Relaxed surfaces of Ba3Hf2O7 (I4/mmm)

Miller indices refer to the conventional cell with roughly a = 4.2 Å, c = 21.8 Å. A slab's termination, or an adsorbate's site, needn't be the most stable one. Unless it was free, the lattice is the bulk crystal's, which may come from another functional.

A (001) slab with F added as an adsorbate (6 Ba, 1 F, 4 Hf and 14 O atoms, net moment 1 μB), relaxed in r2SCAN with the first 14 atoms held:
25
Lattice="4.1738 4.1738 0 -4.1738 4.1738 0 0 0 24.1836" pbc="T T F"
O 0 0 6.673
O 0 4.174 6.673
Ba -2.087 2.087 6.79
Ba 2.087 2.087 6.79
Hf 0 0 8.712
O 0 2.087 8.736
O -2.087 4.174 8.736
Hf 0 4.174 8.712
O 2.087 4.174 8.736
O 0 6.261 8.736
O 0 0 10.842
Ba -2.087 2.087 10.842
Ba 2.087 2.087 10.842
O 0 4.174 10.842
O -0.017 6.261 12.825
O -2.085 4.154 12.897
O 2.088 4.194 12.897
Hf 0.002 0.008 12.96
Hf 0.002 4.168 12.954
O 0.021 2.088 13.094
O -0.003 4.557 14.937
O -0.002 7.977 14.939
Ba -2.038 2.091 15.121
Ba 2.044 2.091 15.132
F -0.001 2.105 16.555

A (001) slab with F added as an adsorbate (6 Ba, 1 F, 4 Hf and 14 O atoms, net moment 1 μB), relaxed in r2SCAN with the first 14 atoms held:
25
Lattice="4.1738 4.1738 0 -4.1738 4.1738 0 0 0 24.1836" pbc="T T F"
O 0 0 6.673
O 0 4.174 6.673
Ba -2.087 2.087 6.79
Ba 2.087 2.087 6.79
Hf 0 0 8.712
O 0 2.087 8.736
O -2.087 4.174 8.736
Hf 0 4.174 8.712
O 2.087 4.174 8.736
O 0 6.261 8.736
O 0 0 10.842
Ba -2.087 2.087 10.842
Ba 2.087 2.087 10.842
O 0 4.174 10.842
O 0.004 2.08 12.917
O 2.104 4.166 12.872
Hf 4.157 4.175 12.876
O 0.022 6.27 12.92
Hf -0.007 4.175 13.024
O -2.122 4.183 13.094
O 0.204 4.169 14.985
O 3.682 4.175 14.964
Ba 1.976 2.042 15.101
Ba 1.981 6.313 15.097
F -2.658 4.175 16.473

A (001) slab (6 Ba, 4 Hf and 14 O atoms), relaxed in r2SCAN with the first 14 atoms held:
24
Lattice="4.1738 4.1738 0 -4.1738 4.1738 0 0 0 24.1836" pbc="T T F"
O 0 0 6.673
O 0 4.174 6.673
Ba -2.087 2.087 6.79
Ba 2.087 2.087 6.79
Hf 0 0 8.712
O 0 2.087 8.736
O -2.087 4.174 8.736
Hf 0 4.174 8.712
O 2.087 4.174 8.736
O 0 6.261 8.736
O 0 0 10.842
Ba -2.087 2.087 10.842
Ba 2.087 2.087 10.842
O 0 4.174 10.842
O 2.088 4.203 12.934
O -0.028 6.259 12.95
O 0.034 2.086 12.951
O -2.086 4.141 12.966
Hf -4.173 4.173 12.972
Hf -0.001 4.173 12.972
Ba 2.085 2.106 14.896
Ba 2.084 6.237 14.896
O 0.041 4.175 15.01
O 4.139 4.172 15.01
